Relaxed crystal structures

Ge3N4 (Fd-3m), relaxed in HSE06:
{"group": "Fd-3m", "origin": 2, "cell": {"a": 8.191}, "sites": [["Ge", "8a", 0.125, 0.125, 0.125], ["Ge", "16d", 0.5, 0.5, 0.5], ["N", "32e", 0.2581, 0.2581, 0.2581]]}

MgCdGe2N4 (Pc), relaxed in HSE06:
{"group": "Pn", "cell": {"a": 6.73, "b": 5.551, "c": 5.301, "beta": 90.08}, "sites": [["Cd", "2a", 0.1235, 0.8306, 0], ["Mg", "2a", 0.3766, 0.3352, -0.0007], ["Ge", "2a", 0.6258, 0.8165, 0.0041], ["Ge", "2a", 0.8746, 0.3231, 0.0035], ["N", "2a", 0.1455, 0.856, 0.4249], ["N", "2a", 0.3432, 0.3602, 0.3929], ["N", "2a", 0.6054, 0.7885, 0.3534], ["N", "2a", 0.906, 0.3196, 0.3524]]}
